Relaxed structures from a DFT study of an O vacancy near the interface of Hf0.5Zr0.5O2/SiO2 on Si(001)

They can include metastable forms and reference structures, such as a clean host or a free molecule. Learned potentials proposed many of the starting structures, and made any amorphous part.

A periodic cell (H4Hf17O129Si122Zr16, charge +2), relaxed in r2SCAN:
288
Lattice="10.8885 0 0 0 10.8885 0 1.0861 -0.355 38.0228" pbc="T T T"
O 8.35 8.087 0.19
Si 9.467 9.269 0.252
Si 1.723 1.7 0.415
Si 2.013 7.05 0.382
Si 4.161 9.354 0.425
Si 7.232 6.958 0.532
Si 7.52 1.818 0.587
Si 9.227 3.586 0.611
Si 4.214 3.976 0.603
Si 0.27 8.174 1.545
Si 2.911 0.033 1.642
Si 8.508 0.027 1.701
Si 0.211 2.802 1.816
Si 5.785 2.783 1.84
Si 8.361 5.385 1.83
Si 2.972 5.499 1.841
Si 5.679 8.192 1.776
Si 9.823 6.819 3.018
Si 1.562 9.544 3.017
Si 4.299 1.382 3.051
Si 7.071 9.59 3.068
Si 9.856 1.31 3.153
Si 1.563 4.159 3.168
Si 4.381 6.827 3.181
Si 7.025 4.15 3.271
Si 5.677 0.029 4.43
Si 2.958 2.747 4.443
Si 2.947 8.216 4.422
Si 8.439 8.186 4.393
Si 0.292 -0.03 4.503
Si 8.445 2.713 4.474
Si 0.224 5.522 4.496
Si 5.682 5.495 4.593
Si 1.63 1.378 5.832
Si 7.042 1.379 5.803
Si 4.293 4.097 5.848
Si 9.777 4.107 5.835
Si 1.608 6.866 5.817
Si 7.097 6.868 5.847
Si 9.774 9.518 5.813
Si 4.321 9.558 5.807
Si 8.405 0.009 7.143
Si 2.985 0.032 7.198
Si 0.257 2.745 7.181
Si 5.688 2.743 7.164
Si 2.947 5.49 7.171
Si 8.422 5.467 7.202
Si 0.241 8.181 7.189
Si 5.699 8.211 7.181
Si 4.356 1.397 8.549
Si 9.751 1.376 8.511
Si 1.604 4.133 8.531
Si 7.032 4.1 8.534
Si 4.33 6.825 8.528
Si 1.603 9.543 8.533
Si 7.067 9.568 8.538
Si 9.781 6.828 8.565
Si 5.73 0.044 9.898
Si 11.09 -0.006 9.863
Si 8.38 2.722 9.883
Si 2.999 2.801 9.866
Si 5.681 5.461 9.896
Si 11.132 5.461 9.913
Si 2.982 8.194 9.888
Si 8.404 8.195 9.907
Si 1.6 1.397 11.098
Si 9.716 4.102 11.221
Si 1.616 6.836 11.248
Si 7.024 6.835 11.249
Si 4.387 9.552 11.221
Si 7.059 1.376 11.318
Si 4.353 4.119 11.307
Si 9.738 9.553 11.3
Si 3.002 0.1 12.426
Si 11.093 2.67 12.453
Si 2.995 5.527 12.63
Si 8.373 5.479 12.6
Si 11.141 8.188 12.609
Si 8.358 -0.023 12.725
Si 5.711 2.742 12.69
Si 5.711 8.2 12.653
Si 1.557 4.054 13.731
Si 1.701 9.623 13.768
Si 9.818 1.342 13.949
Si 4.313 1.321 13.96
Si 9.762 6.831 13.961
Si 7.046 4.141 14.051
Si 4.282 6.935 14.063
Si 7.025 9.501 14.181
Si 2.651 2.525 15.08
Si 10.973 5.2 15.098
Si 0.587 0.197 15.185
Si 8.763 2.992 15.203
Si 3.305 8.779 15.243
Si 5.874 5.782 15.327
Si 5.118 10.41 15.276
Si 8.257 7.864 15.476
O 1.596 1.403 15.639
O 9.883 4.098 15.711
O 7.08 6.78 15.794
H 0.885 5.829 16.171
O 3.088 3.352 16.411
O 8.191 2.216 16.524
O 11.219 10.249 16.578
H 5.394 -0.044 16.676
O 5.114 5.424 16.726
O 2.502 8.633 16.7
O 8.924 8.134 16.962
Si 1.3 9.352 17.542
O 6.489 3.587 17.919
Si 7.868 2.745 18.015
Si 2.603 3.396 17.951
O 10.031 5.927 17.963
O 1.076 3.985 18.064
Si 5.309 4.671 18.129
Si 9.795 7.516 18.189
O 11.236 8.249 18.247
O 9.233 3.489 18.53
O 2.682 1.908 18.557
Si 10.512 4.515 18.615
O 3.829 4.222 18.652
O 1.991 10.253 18.697
O 7.457 1.522 18.963
O 5.921 5.612 19.304
Si 2.077 0.764 19.5
O 9.005 7.727 19.626
O 0.576 1.268 19.887
O 6.663 10.091 19.958
Si 7.537 0.558 20.234
O 10.755 4.793 20.19
O 9.128 0.249 20.431
Si 6.37 5.218 20.805
O 2.947 0.596 20.853
Si 10.39 1.028 21.039
O 7.829 4.593 21.081
Si 9.209 8.008 21.21
Hf 6.001 8.809 21.271
O 5.305 4.154 21.454
O 6.346 6.682 21.528
O 10.391 8.973 21.543
O 7.088 1.229 21.63
O 3.279 5.752 21.695
Zr 9.734 4.483 21.778
O 10.034 2.417 21.878
O 4.154 8.241 21.942
O 7.858 8.592 22.021
O 9.36 6.624 22.107
O 2.847 3.155 22.168
Si 3.911 4.355 22.208
O 1.553 7.668 22.174
O 11.032 0.289 22.345
Si 3.025 7.173 22.397
O 5.432 10.266 22.559
Hf 3.129 1.046 22.749
O 11.303 4.815 23.139
Zr 0.693 9.228 23.11
Zr 7.584 6.645 23.336
O 2.582 9.975 23.269
Hf 6.593 0.861 23.504
O 4.889 1.933 23.537
O 1.592 1.83 23.743
Hf 10.435 1.553 23.933
O 3.863 4.559 23.881
O 8.861 4.882 23.948
O 6.462 5.014 23.857
O 8.42 1.979 24.005
O 3.34 7.174 24.072
O 5.878 7.605 24.103
Zr 4.445 9.188 24.108
Hf 1.844 3.841 24.157
Zr 10.436 6.043 24.722
O 11.475 7.852 24.701
O 10.644 -0.231 24.799
O 8.717 7.476 24.82
O 6.25 10.164 24.877
Zr 7.524 3.625 25.033
Hf 5.034 5.927 25.022
O 3.691 0.34 25.074
O 10.981 3.089 25.264
O 6.566 1.703 25.512
O 1.389 5.479 25.464
Zr 4.528 2.24 25.657
O 2.684 3.033 25.922
O 5.593 4.036 25.991
Hf 2.149 7.322 26.026
O 3.705 8.768 26.036
O 6.704 6.3 26.38
O 3.76 6.047 26.561
O 9.793 6.004 26.625
O 8.622 9.765 26.567
Zr 6.815 -0.237 26.748
Hf 8.303 7.614 26.809
Hf 10.533 10.431 26.824
O 1.29 9.146 26.908
Zr 3.048 10.486 26.916
O 1.468 0.803 26.993
O 8.005 3.764 26.953
O 9.955 1.474 27.113
Hf 0.925 2.739 27.125
O 4.721 0.919 27.325
O 6.468 8.835 27.599
Zr 6.511 4.979 27.957
O 1.824 6.826 28.044
O 10.009 7.968 28.024
O 7.282 1.167 28.176
O 10.408 3.932 28.278
Hf 8.868 2.549 28.384
O 2.228 3.694 28.4
O 4.892 3.743 28.529
Zr 3.347 5.44 28.531
O 8.077 6.2 28.605
Hf 10.019 5.919 28.722
O 5.183 6.44 28.935
O 2.85 9.624 28.909
Zr 0.895 8.525 29.013
O 10.62 10.319 28.973
Zr 5.555 1.871 29.128
Hf 5.702 8.4 29.442
O 7.339 3.507 29.476
O 11.709 1.849 29.628
O 5.353 10.512 29.693
O 3.671 1.515 29.847
O 11.095 6.985 30.162
O 9.167 1.774 30.332
Hf 2.307 2.954 30.301
O 7.382 8.37 30.328
O 2.723 5.186 30.408
Hf 3.557 10.4 30.584
Zr 10.85 0.392 30.713
O 9.433 4.583 30.936
O 1.088 9.442 30.986
O 5.88 2.379 31.131
O 4.421 8.531 31.074
Zr 7.993 2.952 31.409
O 2.199 1.003 31.764
O 1.045 3.687 31.836
Si 7.736 8.108 31.875
O 3.66 3.616 32.039
Si 10.532 4.483 32.103
O 9.262 7.788 32.061
Hf 11.176 7.916 32.188
O 9.677 -0.152 32.346
O 6.912 6.74 32.266
Si 5.041 2.901 32.404
O 2.336 7.313 32.353
Zr 2.439 5.259 32.519
O 7.654 1.404 32.604
O 11.174 5.843 32.692
O 7.337 9.471 32.703
O 6.173 4.06 32.918
O 3.568 10.138 32.889
Si 8.21 -0.049 33.064
Si 3.062 0.777 33.14
Hf 3.894 8.117 33.132
O 4.485 1.614 33.241
O 9.72 3.528 33.197
O 4.682 6.195 33.243
Si 6.226 5.706 33.306
O 11.14 8.687 34.017
O 2.119 0.971 34.412
O 2.363 5.288 34.489
O 7.138 5.782 34.637
O 7.982 0.054 34.699
Si 9.917 3.415 34.857
O 3.204 7.756 34.96
O 11.447 2.885 35.225
O 8.698 2.481 35.321
O 9.172 7.464 35.301
O 9.579 4.894 35.387
O 3.444 2.856 35.545
Si 10.674 8.13 35.452
Si 1.96 2.081 35.572
Si 8.442 6.05 35.598
Si 2.331 6.504 35.562
Si 7.65 1.294 35.682
O 6.036 1.786 35.668
O 11.693 6.946 35.877
Si 4.849 2.677 36.337
O 10.749 9.245 36.663
O 1.984 1.301 36.997
O 5.545 3.988 37.005
O 2.84 5.918 36.993
O 7.85 5.999 37.101
O 7.976 0.88 37.196
H 5.873 9.571 37.222
H 10.727 3.71 37.3
O 4.27 2.228 37.918
O 4.163 7.86 37.979

A periodic cell (H4Hf17O129Si122Zr16, charge +1, net moment 1 μB), relaxed in r2SCAN:
288
Lattice="10.8885 0 0 0 10.8885 0 1.0861 -0.355 38.0228" pbc="T T T"
O 2.928 2.812 0.252
O 8.33 8.146 0.256
Si 9.461 9.312 0.271
Si 1.656 1.819 0.402
Si 4.088 3.939 0.407
Si 2.007 7.064 0.401
Si 4.112 9.411 0.409
Si 7.455 1.871 0.509
Si 7.224 6.987 0.515
Si 9.181 3.619 0.572
Si 2.852 0.097 1.612
Si 0.25 8.191 1.567
Si 8.449 0.085 1.675
Si 5.708 2.833 1.749
Si 0.1 2.8 1.831
Si 8.336 5.408 1.826
Si 3.024 5.519 1.807
Si 5.639 8.224 1.751
Si 4.28 1.411 3.001
Si 9.798 6.834 3.012
Si 1.543 9.584 2.999
Si 7.036 9.618 3.035
Si 1.544 4.186 3.088
Si 9.768 1.341 3.167
Si 6.961 4.157 3.216
Si 4.351 6.867 3.168
Si 5.639 0.06 4.408
Si 2.925 2.772 4.4
Si 8.405 8.212 4.379
Si 2.916 8.251 4.42
Si 0.246 -0.004 4.486
Si 8.372 2.745 4.478
Si 0.213 5.525 4.472
Si 5.652 5.518 4.571
Si 1.596 1.408 5.799
Si 6.991 1.397 5.8
Si 4.254 4.119 5.816
Si 9.743 4.131 5.81
Si 1.576 6.884 5.797
Si 7.065 6.887 5.827
Si 9.741 9.539 5.8
Si 4.293 9.589 5.792
Si 8.37 0.03 7.138
Si 2.947 0.06 7.184
Si 0.222 2.765 7.166
Si 5.641 2.766 7.159
Si 2.916 5.509 7.16
Si 8.393 5.491 7.192
Si 0.207 8.198 7.181
Si 5.666 8.232 7.171
Si 4.315 1.419 8.543
Si 9.72 1.395 8.499
Si 7 4.119 8.519
Si 1.57 4.152 8.517
Si 4.3 6.843 8.515
Si 1.572 9.563 8.518
Si 7.034 9.584 8.529
Si 9.748 6.847 8.558
Si 11.059 0.011 9.859
Si 5.695 0.062 9.895
Si 8.348 2.741 9.88
Si 2.96 2.82 9.869
Si 5.651 5.479 9.894
Si 11.101 5.479 9.912
Si 2.952 8.213 9.883
Si 8.371 8.211 9.909
Si 1.567 1.411 11.097
Si 9.687 4.117 11.219
Si 1.587 6.853 11.242
Si 4.359 9.566 11.218
Si 7.028 1.392 11.313
Si 4.322 4.136 11.303
Si 6.994 6.847 11.251
Si 9.708 9.569 11.296
Si 2.971 0.114 12.432
Si 11.063 2.685 12.463
Si 2.965 5.545 12.634
Si 8.342 5.488 12.612
Si 11.111 8.202 12.612
Si 8.329 -0.008 12.728
Si 5.681 2.759 12.694
Si 5.684 8.214 12.661
Si 1.531 4.071 13.738
Si 1.674 9.633 13.771
Si 4.284 1.335 13.96
Si 9.789 1.351 13.953
Si 9.736 6.841 13.963
Si 7.017 4.146 14.064
Si 4.255 6.949 14.068
Si 7.002 9.513 14.187
Si 2.626 2.542 15.093
Si 10.944 5.21 15.111
Si 0.561 0.207 15.197
Si 8.734 2.988 15.229
Si 5.846 5.793 15.344
Si 3.279 8.796 15.253
Si 5.095 10.429 15.28
Si 8.241 7.873 15.493
O 1.567 1.418 15.633
O 9.852 4.106 15.706
O 7.057 6.793 15.787
H 0.854 5.841 16.183
O 3.068 3.357 16.422
O 8.185 2.201 16.549
O 11.201 10.26 16.586
H 5.373 -0.024 16.679
O 5.091 5.445 16.741
O 2.481 8.653 16.705
O 8.911 8.131 16.971
Si 1.282 9.37 17.562
O 6.48 3.596 17.879
Si 7.853 2.749 18.041
Si 2.59 3.404 17.971
O 10.023 5.934 17.981
O 1.064 3.997 18.065
Si 5.306 4.678 18.142
Si 9.78 7.523 18.215
O 11.221 8.259 18.249
O 9.224 3.498 18.523
O 2.672 1.915 18.569
Si 10.503 4.522 18.645
O 3.824 4.229 18.656
O 1.978 10.274 18.704
O 7.418 1.555 19.01
O 5.939 5.608 19.304
Si 2.074 0.777 19.533
O 8.991 7.75 19.637
O 0.573 1.284 19.904
O 6.652 10.102 19.991
O 10.756 4.787 20.209
Si 7.526 0.568 20.275
O 9.126 0.273 20.421
Si 6.391 5.227 20.816
O 2.953 0.597 20.87
Si 10.385 1.038 21.06
O 7.843 4.581 21.069
Si 9.203 8.019 21.231
Hf 6.003 8.825 21.329
O 5.309 4.171 21.447
O 6.377 6.696 21.52
O 10.397 8.972 21.549
O 7.094 1.218 21.68
O 3.278 5.763 21.687
Zr 9.742 4.486 21.822
O 10.03 2.422 21.898
O 4.155 8.244 21.927
O 9.345 6.62 22.093
O 7.87 8.615 22.055
O 2.877 3.147 22.171
Si 3.916 4.369 22.209
O 1.56 7.686 22.171
O 11.028 0.288 22.349
Si 3.028 7.183 22.402
O 5.389 10.295 22.598
Hf 3.173 1.04 22.778
Zr 0.691 9.227 23.136
O 11.328 4.812 23.151
O 2.585 9.982 23.308
Zr 7.601 6.641 23.365
Hf 6.592 0.846 23.565
O 4.907 1.946 23.601
O 1.619 1.812 23.745
O 6.481 5.006 23.842
O 3.864 4.593 23.869
O 8.881 4.857 23.949
Hf 10.453 1.542 23.964
O 8.426 1.946 24.037
O 3.345 7.198 24.077
O 5.883 7.603 24.087
Hf 1.87 3.827 24.173
Zr 4.438 9.194 24.16
O 11.486 7.819 24.703
Zr 10.448 6.002 24.78
O 8.751 7.438 24.833
O 10.656 10.63 24.774
O 6.301 10.109 24.89
Zr 7.533 3.597 25.05
Hf 5.053 5.916 25.016
O 3.772 0.294 25.128
O 11.012 3.089 25.268
O 1.417 5.462 25.494
O 6.577 1.644 25.582
Zr 4.543 2.197 25.763
O 2.714 3.016 25.917
O 5.604 4.008 25.966
Hf 2.159 7.311 26.043
O 3.736 8.741 26.091
O 6.732 6.246 26.346
O 3.777 6.031 26.544
O 8.683 9.711 26.54
O 9.812 5.964 26.67
Hf 8.328 7.544 26.839
Hf 10.575 10.442 26.832
Zr 6.897 10.554 26.759
O 1.499 0.786 26.882
O 8.037 3.719 26.941
O 1.283 9.111 26.912
Zr 3.037 10.439 26.985
O 9.986 1.476 27.077
Hf 0.956 2.723 27.152
O 4.67 0.905 27.454
O 6.596 8.755 27.656
Zr 6.52 4.89 27.928
O 1.904 6.888 28.095
O 9.955 7.89 28.12
O 7.363 1.065 28.188
O 2.269 3.777 28.341
O 10.437 3.898 28.292
Hf 8.941 2.484 28.454
O 4.929 3.599 28.495
Zr 3.366 5.511 28.54
O 8.022 6.157 28.61
Hf 9.953 5.84 28.843
O 5.237 6.358 28.895
O 10.629 10.325 28.917
O 2.702 9.748 28.979
Zr 5.72 1.827 29.122
Zr 11.686 8.492 29.071
O 1.011 1.828 29.435
O 7.341 3.438 29.42
Hf 5.818 8.263 29.506
O 5.348 10.388 29.704
Hf 2.32 3.064 30.239
O 11.044 6.897 30.216
O 3.874 1.601 30.312
O 9.313 1.809 30.321
O 2.856 5.133 30.418
O 7.299 8.056 30.639
Zr 10.94 0.459 30.698
Hf 3.602 10.169 30.657
O 9.529 4.662 30.847
O 4.354 8.343 30.929
O 11.749 9.309 30.996
O 6.056 2.19 31.17
Zr 7.963 3.196 31.51
O 2.011 0.713 31.728
O 1.082 3.686 31.71
Si 4.582 2.142 31.779
Si 10.61 4.514 32.041
O 3.689 3.415 32.072
Si 7.615 8.472 32.193
O 7.695 10.097 32.21
Hf 11.1 7.84 32.278
O 2.463 7.193 32.409
O 9.105 7.869 32.43
O 10.071 0.23 32.508
O 6.832 4.428 32.541
Zr 2.596 5.246 32.597
O 11.239 5.821 32.721
O 7.958 1.768 32.806
O 4.332 1.024 32.891
O 3.272 9.731 32.874
Si 8.544 0.293 33.044
Si 2.813 0.369 33.117
O 6.295 8.123 33.081
O 9.849 3.608 33.168
O 4.725 5.843 33.185
Hf 4.28 7.902 33.174
Si 6.025 5.008 33.819
O 11.214 8.73 34.047
O 2.127 0.884 34.441
O 2.383 5.25 34.559
O 7.193 5.839 34.647
O 8.223 0.112 34.652
Si 10.135 3.495 34.806
O 3.507 7.604 35.002
O 11.689 3.022 35.113
O 6.349 2.058 35.286
O 3.671 2.817 35.311
O 9.065 2.465 35.388
Si 5.268 3.313 35.4
O 9.687 4.944 35.367
O 9.277 7.485 35.381
Si 7.839 1.413 35.547
Si 2.171 2.151 35.467
Si 10.764 8.174 35.48
Si 8.513 6.067 35.572
Si 2.458 6.498 35.577
O 11.861 7.067 35.913
O 10.785 9.286 36.706
O 2.047 1.464 36.937
O 5.536 3.978 36.888
O 2.871 5.888 37.044
O 7.915 0.985 37.113
O 7.929 5.99 37.096
H 5.838 9.61 37.212
H 10.783 3.733 37.294
O 4.104 7.918 38.002

A periodic cell (H4Hf17O129Si122Zr16, charge +2), relaxed in HSE06:
288
Lattice="10.8885 0 0 0 10.8885 0 1.0861 -0.355 38.0228" pbc="T T T"
O 8.371 8.113 0.21
Si 9.497 9.282 0.267
Si 1.727 1.697 0.416
Si 2.018 7.048 0.413
Si 4.159 9.355 0.435
Si 7.256 6.978 0.523
Si 7.529 1.84 0.605
Si 9.237 3.593 0.633
Si 4.192 3.963 0.56
Si 0.277 8.177 1.567
Si 2.919 0.04 1.651
Si 8.516 0.036 1.702
Si 0.222 2.806 1.825
Si 5.777 2.8 1.83
Si 8.369 5.401 1.833
Si 2.986 5.49 1.848
Si 5.69 8.194 1.771
Si 9.827 6.827 3.028
Si 1.569 9.553 3.025
Si 4.304 1.395 3.051
Si 7.077 9.597 3.064
Si 9.861 1.317 3.153
Si 1.57 4.163 3.175
Si 4.395 6.827 3.178
Si 7.02 4.165 3.26
Si 5.682 0.037 4.422
Si 2.963 2.753 4.444
Si 2.957 8.219 4.415
Si 8.441 8.195 4.393
Si 0.295 -0.023 4.504
Si 8.444 2.724 4.459
Si 0.229 5.527 4.497
Si 5.688 5.503 4.597
Si 1.633 1.385 5.829
Si 7.045 1.388 5.792
Si 4.296 4.104 5.845
Si 9.777 4.113 5.826
Si 1.614 6.874 5.811
Si 7.102 6.877 5.846
Si 9.777 9.525 5.811
Si 4.327 9.565 5.798
Si 8.407 0.02 7.132
Si 2.988 0.036 7.188
Si 5.691 2.748 7.155
Si 0.256 2.751 7.171
Si 2.95 5.498 7.163
Si 8.425 5.474 7.195
Si 0.245 8.188 7.181
Si 5.7 8.22 7.173
Si 4.358 1.402 8.538
Si 9.751 1.385 8.501
Si 1.604 4.141 8.517
Si 7.033 4.107 8.522
Si 4.331 6.835 8.518
Si 1.605 9.55 8.523
Si 7.069 9.578 8.525
Si 9.784 6.835 8.554
Si 11.09 0 9.847
Si 2.998 2.809 9.849
Si 5.731 0.049 9.884
Si 8.379 2.73 9.87
Si 5.681 5.468 9.881
Si 11.135 5.468 9.899
Si 2.984 8.203 9.877
Si 8.405 8.202 9.89
Si 1.598 1.405 11.078
Si 9.716 4.113 11.202
Si 1.616 6.844 11.233
Si 7.023 6.843 11.23
Si 4.391 9.559 11.208
Si 7.058 1.382 11.303
Si 4.35 4.127 11.288
Si 9.737 9.56 11.281
Si 3.004 0.113 12.403
Si 11.088 2.678 12.429
Si 2.994 5.536 12.612
Si 8.373 5.492 12.578
Si 5.712 8.203 12.639
Si 11.137 8.194 12.588
Si 8.356 -0.019 12.705
Si 5.706 2.75 12.668
Si 1.55 4.064 13.704
Si 1.703 9.631 13.735
Si 4.308 1.333 13.939
Si 9.812 1.35 13.925
Si 9.756 6.844 13.945
Si 7.046 4.151 14.019
Si 4.285 6.938 14.049
Si 7.026 9.503 14.161
Si 0.586 0.205 15.145
Si 2.639 2.537 15.054
Si 10.959 5.202 15.069
Si 8.751 2.997 15.179
Si 3.306 8.789 15.208
Si 5.116 10.417 15.241
Si 5.882 5.783 15.309
Si 8.255 7.873 15.471
O 1.59 1.409 15.601
O 9.867 4.105 15.676
O 7.079 6.789 15.77
H 0.857 5.822 16.157
O 3.05 3.373 16.386
O 8.173 2.231 16.503
O 11.215 10.253 16.533
H 5.392 -0.048 16.644
O 5.152 5.397 16.714
O 2.505 8.652 16.667
O 8.909 8.133 16.967
Si 1.296 9.366 17.498
Si 2.58 3.423 17.926
Si 7.865 2.731 18.003
O 6.462 3.533 17.95
O 10.028 5.951 17.991
O 1.062 4.022 18.067
Si 5.311 4.65 18.121
Si 9.797 7.54 18.193
O 11.238 8.268 18.214
O 2.641 1.935 18.527
O 9.215 3.51 18.497
O 3.817 4.232 18.624
Si 10.494 4.527 18.618
O 1.973 10.277 18.654
O 7.516 1.496 18.959
O 5.926 5.584 19.3
Si 2.042 0.783 19.456
O 9.046 7.773 19.648
O 11.427 1.269 19.86
O 6.658 10.094 19.981
O 10.709 4.758 20.202
Si 7.534 0.558 20.252
O 9.116 0.238 20.505
O 2.92 0.62 20.802
Si 6.347 5.205 20.811
Si 10.395 1.028 21.049
O 7.796 4.58 21.125
Si 9.191 8.002 21.245
Hf 5.985 8.8 21.279
O 5.261 4.163 21.455
O 6.313 6.666 21.532
O 7.048 1.245 21.628
O 3.245 5.785 21.712
O 10.329 8.974 21.684
Zr 9.707 4.48 21.795
O 10.026 2.407 21.9
O 4.151 8.257 21.978
O 7.823 8.553 22.034
O 9.322 6.595 22.102
O 2.809 3.187 22.161
Si 3.873 4.383 22.209
O 1.56 7.734 22.188
O 11.108 0.311 22.327
Si 3.014 7.204 22.424
O 5.437 10.247 22.581
Hf 3.081 1.072 22.688
O 11.261 4.816 23.157
Zr 0.702 9.257 23.158
Zr 7.553 6.612 23.337
O 2.612 10.026 23.326
Hf 6.549 0.864 23.499
O 4.816 1.894 23.554
O 1.593 1.847 23.759
Hf 10.43 1.568 23.926
O 3.837 4.579 23.876
O 6.443 4.994 23.892
O 8.39 1.96 24.037
O 8.834 4.861 23.968
O 3.321 7.199 24.098
O 5.86 7.58 24.12
Hf 1.826 3.857 24.168
Zr 4.45 9.199 24.151
Zr 10.405 6.033 24.742
O 11.451 7.847 24.711
O 10.638 -0.224 24.767
O 8.695 7.421 24.817
O 6.298 10.134 24.867
Hf 5.017 5.914 25.042
Zr 7.5 3.603 25.061
O 3.799 0.28 25.212
O 10.97 3.083 25.265
O 6.513 1.671 25.536
O 1.358 5.486 25.474
Zr 4.482 2.216 25.703
O 2.664 3.041 25.915
O 5.567 4.01 26.021
Hf 2.131 7.321 26.042
O 3.693 8.752 26.079
O 6.674 6.283 26.401
O 8.681 9.711 26.532
O 3.729 6.024 26.571
O 9.773 5.992 26.647
Zr 6.938 10.612 26.688
Hf 8.31 7.543 26.813
Hf 10.573 10.46 26.811
O 1.47 0.796 26.915
O 1.267 9.133 26.923
O 7.977 3.745 26.962
Zr 3.031 10.464 26.972
O 9.942 1.476 27.095
Hf 0.919 2.738 27.128
O 4.535 1.08 27.493
O 6.519 8.871 27.614
Zr 6.487 4.939 27.955
O 1.869 6.886 28.096
O 9.948 7.896 28.105
O 7.262 1.121 28.172
O 10.395 3.907 28.27
Hf 8.884 2.511 28.43
O 2.215 3.79 28.357
O 4.884 3.733 28.609
Zr 3.348 5.519 28.558
O 8.017 6.161 28.618
Hf 9.952 5.861 28.808
O 5.178 6.467 28.917
O 10.599 10.324 28.934
Zr 11.678 8.5 29.04
O 2.727 9.688 28.958
Zr 5.631 1.885 29.113
O 7.299 3.45 29.433
Hf 5.752 8.394 29.437
O 0.934 1.83 29.488
O 5.249 10.488 29.697
Hf 2.246 3.079 30.239
O 11.044 6.925 30.198
O 9.242 1.842 30.323
O 3.798 1.63 30.357
O 2.774 5.145 30.437
O 7.349 8.303 30.453
Hf 3.499 10.23 30.65
Zr 10.845 0.456 30.68
O 9.551 4.625 30.853
O 4.394 8.467 31.01
O 0.931 9.328 30.969
O 5.958 2.32 31.194
Zr 7.924 3.211 31.463
O 1.912 0.731 31.757
Si 4.504 2.178 31.814
O 1.061 3.658 31.79
Si 7.703 8.43 32.021
O 3.615 3.444 32.108
Si 10.58 4.491 32.079
O 7.017 4.829 32.237
Hf 11.158 7.84 32.226
O 9.168 7.87 32.254
O 9.828 0.102 32.409
O 2.433 7.185 32.39
O 7.431 9.95 32.483
Zr 2.55 5.179 32.6
O 7.814 1.743 32.744
O 11.242 5.809 32.709
O 6.512 7.558 32.812
O 4.223 1.075 32.937
O 3.201 9.768 32.901
Si 8.359 0.269 33.07
Si 2.714 0.396 33.134
O 4.753 5.912 33.142
Hf 4.089 7.919 33.114
O 9.786 3.596 33.201
Si 6.401 5.928 33.213
O 11.2 8.702 34.014
O 1.974 0.821 34.462
O 2.397 5.223 34.544
O 7.223 5.854 34.613
O 8.097 0.171 34.694
Si 9.961 3.471 34.854
O 3.436 7.605 34.956
O 11.473 2.877 35.218
O 9.271 7.495 35.343
O 8.729 2.587 35.371
O 9.664 4.951 35.398
O 3.456 2.699 35.454
Si 10.767 8.162 35.464
O 6.063 1.796 35.628
Si 1.939 2.006 35.562
Si 8.508 6.091 35.593
Si 2.439 6.468 35.58
Si 7.696 1.379 35.687
O 11.836 7.019 35.865
Si 4.845 2.644 36.289
O 10.822 9.26 36.689
O 1.972 1.285 37.013
O 5.5 3.973 36.961
O 2.872 5.889 37.036
O 7.895 6.023 37.089
O 7.984 0.946 37.201
H 5.862 9.567 37.227
H 10.735 3.695 37.314
O 4.264 2.218 37.884
O 4.149 7.87 38.011
